Relaxed structures from a DFT study of Au on Rh's site at the 1/2⟨110⟩ edge dislocation in Rh (Fm-3m)

They can include metastable forms and reference structures, such as a clean host or a free molecule. Learned potentials proposed many of the starting structures, and made any amorphous part.

The defect in the dipole's cell (AuRh743), relaxed in PBEsol with the first 500 atoms held:
744
Lattice="41.6992 0 0 0.0692 26.1953 2.3156 0 0 9.2623" pbc="T T T"
Rh 16.78 1.034 0.742
Rh 36.153 1.019 0.745
Rh 14 1.176 0.719
Rh 38.925 1.153 0.724
Rh 0.006 1.285 0.7
Rh 11.214 1.309 0.691
Rh 2.791 1.379 0.671
Rh 5.601 1.407 0.656
Rh 8.422 1.389 0.664
Rh 30.493 7.317 0.715
Rh 33.156 7.396 0.716
Rh 35.806 7.503 0.72
Rh 38.43 7.634 0.739
Rh 25.084 0.738 0.801
Rh 27.861 0.737 0.801
Rh 22.314 0.795 0.788
Rh 30.628 0.792 0.788
Rh 19.55 0.901 0.766
Rh 33.389 0.894 0.767
Rh 14.578 7.658 0.751
Rh 12.017 7.824 0.811
Rh 41.007 7.792 0.788
Rh 1.848 7.905 0.868
Rh 4.384 7.889 0.949
Rh 9.481 7.899 0.9
Rh 6.939 7.875 0.963
Rh 7.033 3.547 1.344
Rh 12.718 3.399 1.441
Rh 1.308 3.503 1.411
Rh 9.903 3.521 1.391
Rh 4.162 3.551 1.354
Rh 23.738 2.932 1.529
Rh 26.478 2.904 1.532
Rh 29.216 2.93 1.529
Rh 20.998 3.008 1.517
Rh 31.953 3.004 1.519
Rh 18.252 3.119 1.499
Rh 34.696 3.109 1.502
Rh 37.447 3.234 1.481
Rh 15.493 3.253 1.474
Rh 40.213 3.371 1.452
Rh 31.776 9.541 1.483
Rh 34.407 9.638 1.492
Rh 37.022 9.764 1.509
Rh 13.395 9.936 1.548
Rh 39.62 9.91 1.537
Rh 34.248 16.243 1.51
Rh 36.844 16.389 1.54
Rh 0.509 10.043 1.577
Rh 3.093 10.103 1.615
Rh 5.663 10.103 1.632
Rh 8.229 10.099 1.623
Rh 10.809 10.058 1.59
Rh 39.457 16.518 1.558
Rh 0.388 16.619 1.567
Rh 10.941 16.633 1.568
Rh 3.026 16.684 1.574
Rh 5.665 16.708 1.577
Rh 8.304 16.691 1.575
Rh 5.607 5.671 1.94
Rh 2.731 5.662 2.002
Rh 8.459 5.662 1.965
Rh 11.401 5.601 2.108
Rh 16.992 5.339 2.244
Rh 35.967 5.327 2.25
Rh 14.24 5.472 2.208
Rh 38.702 5.452 2.223
Rh 41.498 5.583 2.156
Rh 7.062 25.436 2.25
Rh 22.426 5.138 2.272
Rh 25.132 5.09 2.277
Rh 27.836 5.09 2.277
Rh 30.541 5.136 2.273
Rh 19.714 5.225 2.262
Rh 33.25 5.219 2.264
Rh 33.052 11.78 2.257
Rh 35.662 11.901 2.276
Rh 38.263 12.043 2.299
Rh 12.157 12.201 2.336
Rh 40.862 12.181 2.328
Rh 35.438 18.519 2.309
Rh 38.056 18.652 2.33
Rh 1.667 18.846 2.336
Rh 40.704 18.763 2.335
Rh 4.334 18.893 2.336
Rh 7.002 18.897 2.336
Rh 9.669 18.858 2.336
Rh 34.92 25 2.33
Rh 37.693 25.135 2.309
Rh 15.367 25.154 2.306
Rh 12.598 25.284 2.283
Rh 40.458 25.262 2.287
Rh 1.52 25.368 2.266
Rh 4.286 25.429 2.251
Rh 9.834 25.385 2.261
Rh 1.765 12.274 2.36
Rh 4.365 12.309 2.383
Rh 6.959 12.308 2.386
Rh 9.555 12.281 2.368
Rh 29.353 24.784 2.384
Rh 32.139 24.871 2.355
Rh 15.391 1.105 3.046
Rh 37.538 1.086 3.05
Rh 12.607 1.247 3.021
Rh 40.314 1.221 3.028
Rh 1.398 1.339 3
Rh 4.191 1.401 2.976
Rh 7.014 1.404 2.972
Rh 9.82 1.358 2.991
Rh 29.16 7.291 3.031
Rh 31.826 7.352 3.031
Rh 34.484 7.447 3.033
Rh 15.878 7.583 3.05
Rh 37.122 7.566 3.042
Rh 34.305 14.039 3.05
Rh 26.473 0.73 3.118
Rh 20.932 0.843 3.093
Rh 23.698 0.76 3.112
Rh 29.246 0.758 3.112
Rh 32.009 0.839 3.093
Rh 18.166 0.966 3.069
Rh 34.77 0.955 3.071
Rh 13.291 7.742 3.093
Rh 39.725 7.71 3.074
Rh 0.58 7.864 3.14
Rh 36.904 14.182 3.078
Rh 39.507 14.319 3.099
Rh 0.423 14.427 3.116
Rh 10.9 14.44 3.12
Rh 3.044 14.491 3.131
Rh 5.663 14.512 3.139
Rh 8.281 14.496 3.134
Rh 36.52 20.767 3.131
Rh 39.245 20.887 3.111
Rh 0.26 20.987 3.099
Rh 11.084 21.003 3.098
Rh 2.967 21.057 3.092
Rh 5.671 21.086 3.089
Rh 8.376 21.067 3.091
Rh 3.115 7.908 3.229
Rh 10.748 7.88 3.169
Rh 33.753 20.635 3.176
Rh 5.66 7.875 3.282
Rh 8.213 7.888 3.255
Rh 2.727 3.541 3.696
Rh 5.598 3.55 3.658
Rh 8.47 3.543 3.677
Rh 11.318 3.47 3.736
Rh 25.108 2.911 3.847
Rh 27.847 2.91 3.847
Rh 22.369 2.965 3.84
Rh 30.584 2.962 3.841
Rh 19.627 3.06 3.824
Rh 33.324 3.054 3.827
Rh 16.875 3.184 3.803
Rh 36.07 3.17 3.808
Rh 14.108 3.325 3.774
Rh 38.828 3.302 3.783
Rh 41.604 3.441 3.75
Rh 33.093 9.586 3.803
Rh 35.717 9.698 3.815
Rh 38.323 9.835 3.837
Rh 35.545 16.317 3.842
Rh 1.567 23.199 3.843
Rh 9.782 23.215 3.841
Rh 4.304 23.256 3.836
Rh 7.043 23.263 3.835
Rh 12.102 10.006 3.884
Rh 40.914 9.983 3.872
Rh 1.802 10.084 3.913
Rh 4.38 10.106 3.942
Rh 6.945 10.101 3.946
Rh 9.517 10.087 3.924
Rh 38.149 16.457 3.866
Rh 40.77 16.573 3.879
Rh 1.706 16.656 3.886
Rh 4.346 16.701 3.892
Rh 6.985 16.704 3.892
Rh 9.623 16.667 3.887
Rh 32.239 22.713 3.938
Rh 35.018 22.852 3.903
Rh 37.778 22.985 3.877
Rh 12.524 23.124 3.856
Rh 40.526 23.104 3.858
Rh 9.921 5.642 4.338
Rh 4.181 5.672 4.271
Rh 7.027 5.668 4.258
Rh 1.252 5.631 4.398
Rh 15.623 5.404 4.545
Rh 12.839 5.542 4.488
Rh 40.089 5.519 4.515
Rh 23.779 5.109 4.591
Rh 26.484 5.084 4.593
Rh 29.188 5.107 4.591
Rh 21.071 5.178 4.583
Rh 31.895 5.173 4.585
Rh 18.355 5.279 4.57
Rh 34.607 5.27 4.573
Rh 37.33 5.388 4.554
Rh 34.359 11.836 4.581
Rh 36.964 11.971 4.602
Rh 39.562 12.115 4.629
Rh 34.145 18.441 4.602
Rh 36.742 18.589 4.638
Rh 39.378 18.711 4.65
Rh 16.755 25.083 4.633
Rh 36.308 25.068 4.635
Rh 13.981 25.221 4.61
Rh 39.076 25.2 4.614
Rh 0.14 25.319 4.592
Rh 11.216 25.34 4.587
Rh 2.901 25.405 4.573
Rh 5.673 25.44 4.565
Rh 8.449 25.417 4.569
Rh 0.464 12.235 4.659
Rh 10.856 12.248 4.668
Rh 3.066 12.298 4.689
Rh 5.662 12.311 4.703
Rh 8.256 12.3 4.695
Rh 0.334 18.808 4.651
Rh 11.001 18.823 4.651
Rh 3 18.874 4.652
Rh 5.669 18.9 4.652
Rh 8.336 18.883 4.652
Rh 30.748 24.82 4.686
Rh 33.53 24.933 4.658
Rh 0.006 1.285 5.331
Rh 11.214 1.309 5.322
Rh 2.791 1.379 5.302
Rh 5.601 1.407 5.287
Rh 8.422 1.389 5.295
Rh 30.493 7.317 5.347
Rh 33.156 7.396 5.347
Rh 25.084 0.738 5.432
Rh 27.861 0.737 5.432
Rh 22.314 0.795 5.419
Rh 30.628 0.792 5.419
Rh 19.55 0.901 5.397
Rh 33.389 0.894 5.398
Rh 16.78 1.034 5.373
Rh 36.153 1.019 5.376
Rh 14 1.176 5.35
Rh 38.925 1.153 5.355
Rh 35.806 7.503 5.351
Rh 38.43 7.634 5.37
Rh 14.578 7.658 5.382
Rh 12.017 7.824 5.443
Rh 41.007 7.792 5.419
Rh 35.604 14.11 5.38
Rh 38.204 14.253 5.405
Rh 40.813 14.378 5.423
Rh 1.733 14.465 5.44
Rh 9.59 14.474 5.443
Rh 37.885 20.829 5.435
Rh 40.603 20.94 5.42
Rh 1.614 21.026 5.41
Rh 9.729 21.04 5.409
Rh 12.44 20.958 5.419
Rh 4.32 21.077 5.406
Rh 7.023 21.083 5.405
Rh 1.848 7.905 5.5
Rh 9.481 7.899 5.531
Rh 4.354 14.506 5.452
Rh 6.972 14.509 5.454
Rh 35.145 20.702 5.464
Rh 4.384 7.889 5.58
Rh 6.939 7.875 5.594
Rh 1.308 3.503 6.042
Rh 7.033 3.547 5.975
Rh 9.903 3.521 6.022
Rh 4.162 3.551 5.985
Rh 20.998 3.008 6.148
Rh 18.252 3.119 6.13
Rh 34.696 3.109 6.133
Rh 37.447 3.234 6.112
Rh 15.493 3.252 6.105
Rh 12.718 3.399 6.072
Rh 40.213 3.371 6.083
Rh 31.776 9.541 6.114
Rh 34.407 9.638 6.123
Rh 37.022 9.764 6.14
Rh 34.248 16.243 6.141
Rh 5.673 23.266 6.15
Rh 23.738 2.932 6.16
Rh 26.478 2.904 6.163
Rh 29.216 2.93 6.161
Rh 31.953 3.004 6.15
Rh 13.395 9.936 6.179
Rh 39.62 9.91 6.169
Rh 0.509 10.043 6.208
Rh 3.093 10.103 6.246
Rh 10.809 10.058 6.221
Rh 36.844 16.389 6.171
Rh 39.457 16.518 6.189
Rh 0.388 16.619 6.198
Rh 10.941 16.633 6.199
Rh 3.026 16.684 6.205
Rh 5.665 16.708 6.208
Rh 8.304 16.691 6.206
Rh 33.633 22.782 6.235
Rh 36.4 22.92 6.205
Rh 39.153 23.047 6.183
Rh 13.897 23.066 6.181
Rh 0.198 23.155 6.166
Rh 2.935 23.233 6.154
Rh 8.413 23.245 6.153
Rh 11.152 23.174 6.163
Rh 5.663 10.103 6.263
Rh 8.229 10.099 6.254
Rh 2.731 5.662 6.633
Rh 5.607 5.671 6.571
Rh 8.459 5.662 6.597
Rh 11.401 5.601 6.739
Rh 14.24 5.472 6.839
Rh 41.498 5.583 6.787
Rh 22.426 5.138 6.903
Rh 25.132 5.09 6.908
Rh 27.836 5.09 6.908
Rh 30.541 5.136 6.904
Rh 19.714 5.225 6.893
Rh 33.25 5.219 6.895
Rh 16.992 5.339 6.875
Rh 35.967 5.327 6.881
Rh 38.702 5.452 6.854
Rh 33.052 11.78 6.888
Rh 35.662 11.901 6.907
Rh 38.263 12.043 6.93
Rh 35.438 18.519 6.94
Rh 37.693 25.135 6.94
Rh 15.367 25.154 6.937
Rh 12.598 25.284 6.914
Rh 40.458 25.262 6.919
Rh 1.52 25.368 6.897
Rh 4.286 25.429 6.883
Rh 7.062 25.436 6.881
Rh 9.834 25.385 6.892
Rh 12.157 12.201 6.967
Rh 40.862 12.181 6.959
Rh 1.765 12.274 6.991
Rh 4.365 12.309 7.014
Rh 6.959 12.308 7.017
Rh 9.555 12.281 6.999
Rh 38.056 18.652 6.961
Rh 1.667 18.846 6.967
Rh 40.704 18.763 6.967
Rh 4.334 18.893 6.967
Rh 7.002 18.897 6.967
Rh 9.669 18.858 6.967
Rh 29.353 24.784 7.015
Rh 32.139 24.871 6.986
Rh 34.92 25 6.961
Rh 1.398 1.339 7.631
Rh 4.191 1.401 7.607
Rh 7.014 1.404 7.603
Rh 9.82 1.358 7.622
Rh 26.473 0.73 7.749
Rh 20.932 0.843 7.724
Rh 23.698 0.76 7.743
Rh 29.246 0.758 7.742
Rh 32.009 0.839 7.724
Rh 18.166 0.966 7.7
Rh 34.77 0.955 7.702
Rh 15.391 1.105 7.677
Rh 37.538 1.086 7.681
Rh 12.607 1.247 7.652
Rh 40.314 1.221 7.659
Rh 29.16 7.291 7.662
Rh 31.826 7.352 7.662
Rh 34.484 7.447 7.663
Rh 15.878 7.583 7.681
Rh 37.122 7.566 7.673
Rh 13.291 7.742 7.723
Rh 39.725 7.71 7.705
Rh 34.305 14.039 7.682
Rh 36.904 14.182 7.709
Rh 39.507 14.319 7.73
Rh 0.423 14.427 7.747
Rh 39.245 20.887 7.742
Rh 0.26 20.987 7.73
Rh 11.084 21.003 7.729
Rh 2.967 21.057 7.723
Rh 5.671 21.086 7.721
Rh 8.376 21.067 7.722
Rh 0.58 7.864 7.771
Rh 10.748 7.88 7.8
Rh 10.9 14.44 7.751
Rh 3.044 14.491 7.762
Rh 5.663 14.512 7.77
Rh 8.281 14.496 7.765
Rh 33.753 20.635 7.808
Rh 36.52 20.767 7.763
Rh 3.115 7.909 7.86
Rh 5.66 7.875 7.913
Rh 8.213 7.888 7.885
Rh 2.727 3.541 8.327
Rh 5.598 3.55 8.288
Rh 8.47 3.543 8.308
Rh 16.874 3.183 8.434
Rh 36.07 3.17 8.439
Rh 14.108 3.325 8.405
Rh 38.828 3.302 8.414
Rh 41.604 3.441 8.381
Rh 11.318 3.469 8.366
Rh 33.093 9.586 8.434
Rh 35.717 9.698 8.446
Rh 25.108 2.911 8.478
Rh 27.847 2.91 8.478
Rh 22.369 2.965 8.471
Rh 30.584 2.962 8.472
Rh 19.627 3.06 8.455
Rh 33.324 3.054 8.457
Rh 38.323 9.835 8.468
Rh 12.102 10.006 8.515
Rh 40.914 9.983 8.503
Rh 1.802 10.084 8.544
Rh 35.545 16.317 8.473
Rh 38.149 16.457 8.497
Rh 40.77 16.573 8.51
Rh 1.706 16.656 8.517
Rh 4.346 16.701 8.523
Rh 6.985 16.704 8.523
Rh 9.623 16.667 8.518
Rh 35.018 22.852 8.534
Rh 37.778 22.985 8.508
Rh 12.524 23.124 8.487
Rh 40.526 23.104 8.489
Rh 1.567 23.199 8.474
Rh 9.782 23.215 8.472
Rh 4.304 23.256 8.467
Rh 7.043 23.263 8.466
Rh 4.38 10.106 8.573
Rh 6.945 10.101 8.577
Rh 9.517 10.087 8.555
Rh 32.239 22.713 8.569
Rh 4.181 5.672 8.902
Rh 7.027 5.668 8.889
Rh 1.251 5.631 9.029
Rh 9.921 5.642 8.969
Rh 12.839 5.542 9.119
Rh 40.089 5.519 9.145
Rh 23.779 5.109 9.221
Rh 26.484 5.084 9.224
Rh 29.188 5.107 9.222
Rh 21.071 5.178 9.214
Rh 31.895 5.173 9.216
Rh 18.355 5.279 9.201
Rh 34.607 5.27 9.204
Rh 15.623 5.404 9.176
Rh 37.33 5.388 9.185
Rh 34.359 11.836 9.212
Rh 36.964 11.971 9.233
Rh 34.145 18.441 9.233
Rh 13.981 25.221 9.241
Rh 39.076 25.2 9.245
Rh 0.14 25.319 9.223
Rh 11.216 25.34 9.218
Rh 2.901 25.405 9.204
Rh 5.673 25.44 9.196
Rh 8.449 25.417 9.2
Rh 39.562 12.115 9.259
Rh 0.464 12.235 9.29
Rh 10.856 12.248 9.299
Rh 3.066 12.298 9.32
Rh 5.662 12.311 9.334
Rh 8.256 12.3 9.326
Rh 36.742 18.589 9.269
Rh 39.378 18.711 9.28
Rh 0.334 18.808 9.282
Rh 11.001 18.823 9.282
Rh 3 18.874 9.282
Rh 5.669 18.9 9.283
Rh 8.336 18.883 9.282
Rh 30.748 24.82 9.317
Rh 33.53 24.933 9.288
Rh 16.755 25.083 9.264
Rh 36.308 25.068 9.266
Rh 35.604 14.11 10.011
Rh 38.204 14.253 10.035
Rh 1.614 21.026 10.041
Rh 9.729 21.04 10.04
Rh 12.44 20.958 10.05
Rh 4.32 21.078 10.036
Rh 7.023 21.083 10.036
Rh 40.813 14.378 10.054
Rh 1.733 14.465 10.071
Rh 4.354 14.506 10.083
Rh 6.972 14.509 10.085
Rh 9.59 14.474 10.074
Rh 35.145 20.702 10.095
Rh 37.885 20.829 10.066
Rh 40.603 20.94 10.051
Rh 36.4 22.92 10.836
Rh 39.153 23.047 10.813
Rh 13.897 23.066 10.812
Rh 0.198 23.155 10.796
Rh 2.935 23.233 10.785
Rh 8.413 23.245 10.784
Rh 11.152 23.174 10.794
Rh 5.673 23.266 10.781
Rh 33.633 22.782 10.866
Rh 22.492 7.318 0.716
Rh 25.158 7.275 0.715
Rh 27.826 7.274 0.715
Rh 19.831 7.401 0.718
Rh 17.188 7.516 0.725
Rh 26.512 16.072 1.422
Rh 29.081 16.066 1.434
Rh 21.223 9.542 1.486
Rh 23.861 9.479 1.478
Rh 26.499 9.462 1.474
Rh 29.138 9.481 1.477
Rh 18.596 9.648 1.496
Rh 15.987 9.782 1.516
Rh 21.344 16.122 1.499
Rh 23.952 16.071 1.464
Rh 31.662 16.115 1.469
Rh 18.767 16.253 1.51
Rh 16.175 16.405 1.539
Rh 13.567 16.535 1.557
Rh 25.236 18.297 2.085
Rh 27.792 18.289 2.094
Rh 22.576 11.695 2.245
Rh 25.196 11.662 2.23
Rh 27.813 11.662 2.23
Rh 30.433 11.698 2.241
Rh 22.694 18.277 2.152
Rh 30.33 18.262 2.171
Rh 20.152 18.371 2.24
Rh 19.957 11.786 2.259
Rh 17.349 11.914 2.279
Rh 14.753 12.064 2.304
Rh 32.867 18.359 2.255
Rh 17.586 18.532 2.304
Rh 14.973 18.67 2.327
Rh 12.329 18.78 2.334
Rh 18.144 25.014 2.33
Rh 23.721 24.79 2.384
Rh 26.543 24.768 2.397
Rh 20.931 24.877 2.357
Rh 23.824 7.291 3.032
Rh 26.492 7.269 3.031
Rh 21.16 7.356 3.033
Rh 18.507 7.455 3.036
Rh 21.31 13.927 3.023
Rh 23.913 13.87 2.996
Rh 26.508 13.859 2.978
Rh 29.103 13.868 2.99
Rh 31.705 13.924 3.019
Rh 18.709 14.046 3.049
Rh 16.115 14.198 3.079
Rh 13.513 14.338 3.101
Rh 16.527 20.784 3.133
Rh 13.798 20.906 3.11
Rh 19.303 20.647 3.187
Rh 22.21 20.539 3.328
Rh 30.873 20.531 3.306
Rh 25.121 20.508 3.419
Rh 27.957 20.5 3.417
Rh 25.23 16.071 3.737
Rh 27.796 16.066 3.737
Rh 22.541 9.511 3.795
Rh 25.18 9.466 3.791
Rh 27.819 9.466 3.791
Rh 30.458 9.506 3.796
Rh 19.908 9.591 3.805
Rh 17.289 9.711 3.82
Rh 14.689 9.858 3.846
Rh 22.652 16.089 3.761
Rh 30.37 16.08 3.764
Rh 20.061 16.179 3.8
Rh 32.955 16.172 3.805
Rh 17.473 16.33 3.84
Rh 14.875 16.474 3.864
Rh 12.255 16.589 3.878
Rh 20.826 22.718 3.942
Rh 18.039 22.864 3.904
Rh 15.274 23.004 3.876
Rh 23.67 22.635 3.998
Rh 26.543 22.625 4.027
Rh 29.41 22.626 3.994
Rh 23.962 18.293 4.427
Rh 26.515 18.299 4.395
Rh 29.063 18.266 4.442
Rh 26.505 11.657 4.542
Rh 29.123 11.675 4.55
Rh 21.421 18.303 4.508
Rh 31.597 18.294 4.531
Rh 21.266 11.736 4.566
Rh 23.887 11.676 4.551
Rh 31.744 11.733 4.564
Rh 18.651 11.846 4.582
Rh 16.05 11.987 4.606
Rh 13.455 12.137 4.635
Rh 18.876 18.45 4.595
Rh 16.286 18.605 4.634
Rh 13.654 18.729 4.647
Rh 22.326 24.824 4.688
Rh 25.129 24.772 4.708
Rh 27.954 24.769 4.708
Rh 19.538 24.941 4.657
Rh 22.491 7.318 5.348
Rh 25.159 7.275 5.346
Rh 27.826 7.274 5.346
Rh 19.831 7.402 5.348
Rh 22.612 13.896 5.323
Rh 25.214 13.863 5.298
Rh 27.806 13.86 5.298
Rh 30.404 13.889 5.319
Rh 20.007 13.98 5.35
Rh 17.187 7.514 5.356
Rh 33.006 13.975 5.35
Rh 17.411 14.122 5.38
Rh 14.815 14.271 5.406
Rh 12.207 14.394 5.426
Rh 15.16 20.848 5.435
Rh 32.338 20.574 5.541
Rh 17.906 20.716 5.468
Rh 20.737 20.581 5.561
Rh 23.683 20.525 5.704
Rh 26.538 20.503 5.741
Rh 29.4 20.505 5.694
Rh 23.955 16.084 6.029
Rh 26.514 16.07 6.045
Rh 21.223 9.541 6.115
Rh 23.86 9.479 6.107
Rh 26.498 9.464 6.106
Rh 29.138 9.481 6.108
Rh 18.597 9.65 6.128
Rh 15.987 9.781 6.147
Rh 21.348 16.129 6.062
Rh 29.082 16.066 6.062
Rh 31.663 16.115 6.1
Rh 18.77 16.25 6.134
Rh 16.176 16.405 6.168
Rh 13.567 16.535 6.188
Rh 19.428 22.788 6.236
Rh 16.655 22.936 6.204
Rh 25.107 22.629 6.335
Rh 27.977 22.621 6.332
Rh 22.237 22.665 6.284
Rh 30.834 22.656 6.278
Rh 25.236 18.295 6.722
Rh 27.793 18.288 6.725
Rh 22.694 18.323 6.758
Rh 30.33 18.262 6.801
Rh 22.576 11.692 6.871
Rh 25.197 11.659 6.86
Rh 27.814 11.662 6.861
Rh 30.433 11.698 6.872
Rh 19.956 11.783 6.889
Rh 17.349 11.914 6.909
Rh 14.753 12.064 6.936
Rh 20.154 18.356 6.878
Rh 32.867 18.36 6.886
Rh 17.587 18.532 6.933
Rh 14.974 18.67 6.957
Rh 12.329 18.78 6.965
Rh 23.724 24.79 7.016
Rh 26.542 24.766 7.026
Rh 20.931 24.877 6.987
Rh 18.146 25.012 6.96
Rh 23.926 13.839 7.612
Rh 21.297 13.892 7.641
Rh 26.511 13.861 7.61
Rh 29.105 13.869 7.621
Rh 23.825 7.291 7.662
Rh 26.493 7.269 7.661
Rh 21.16 7.355 7.663
Rh 18.506 7.455 7.666
Rh 31.706 13.925 7.65
Rh 18.708 14.048 7.681
Rh 16.113 14.198 7.71
Rh 13.512 14.338 7.732
Rh 13.798 20.906 7.742
Rh 19.302 20.643 7.815
Rh 16.527 20.784 7.764
Rh 30.873 20.53 7.937
Rh 25.126 20.516 8.046
Rh 27.959 20.5 8.047
Rh 22.223 20.552 7.967
Rh 22.541 9.505 8.427
Rh 25.181 9.464 8.422
Rh 27.819 9.466 8.422
Rh 30.458 9.506 8.427
Rh 19.907 9.588 8.436
Au 22.647 16.084 8.392
Rh 25.259 16.077 8.367
Rh 27.798 16.067 8.369
Rh 30.368 16.08 8.395
Rh 20.029 16.184 8.439
Rh 32.957 16.172 8.437
Rh 17.289 9.711 8.451
Rh 14.689 9.858 8.477
Rh 17.47 16.33 8.47
Rh 14.875 16.474 8.495
Rh 12.253 16.589 8.509
Rh 18.038 22.864 8.534
Rh 15.274 23.004 8.507
Rh 23.675 22.641 8.633
Rh 29.41 22.626 8.625
Rh 20.823 22.72 8.57
Rh 26.546 22.627 8.657
Rh 26.517 18.3 9.028
Rh 23.962 18.341 9.054
Rh 29.065 18.267 9.074
Rh 21.264 11.728 9.198
Rh 23.886 11.669 9.182
Rh 26.504 11.658 9.175
Rh 29.122 11.675 9.181
Rh 31.743 11.733 9.196
Rh 18.651 11.845 9.215
Rh 16.051 11.988 9.238
Rh 21.417 18.343 9.161
Rh 31.597 18.293 9.162
Rh 18.87 18.447 9.225
Rh 13.455 12.137 9.266
Rh 16.283 18.605 9.265
Rh 13.654 18.728 9.278
Rh 22.325 24.825 9.318
Rh 25.131 24.773 9.34
Rh 27.954 24.77 9.339
Rh 19.538 24.941 9.289
Rh 25.208 13.867 9.926
Rh 27.804 13.861 9.929
Rh 22.61 13.855 9.976
Rh 30.403 13.889 9.95
Rh 20.012 13.983 9.979
Rh 33.006 13.975 9.981
Rh 17.412 14.122 10.012
Rh 14.815 14.271 10.038
Rh 12.207 14.395 10.057
Rh 17.906 20.717 10.101
Rh 15.16 20.848 10.067
Rh 20.725 20.592 10.189
Rh 32.337 20.574 10.172
Rh 29.399 20.505 10.326
Rh 23.687 20.531 10.35
Rh 26.536 20.504 10.373
Rh 16.655 22.937 10.836
Rh 22.235 22.662 10.915
Rh 30.834 22.656 10.91
Rh 19.427 22.792 10.869
Rh 25.114 22.633 10.969
Rh 27.976 22.622 10.964
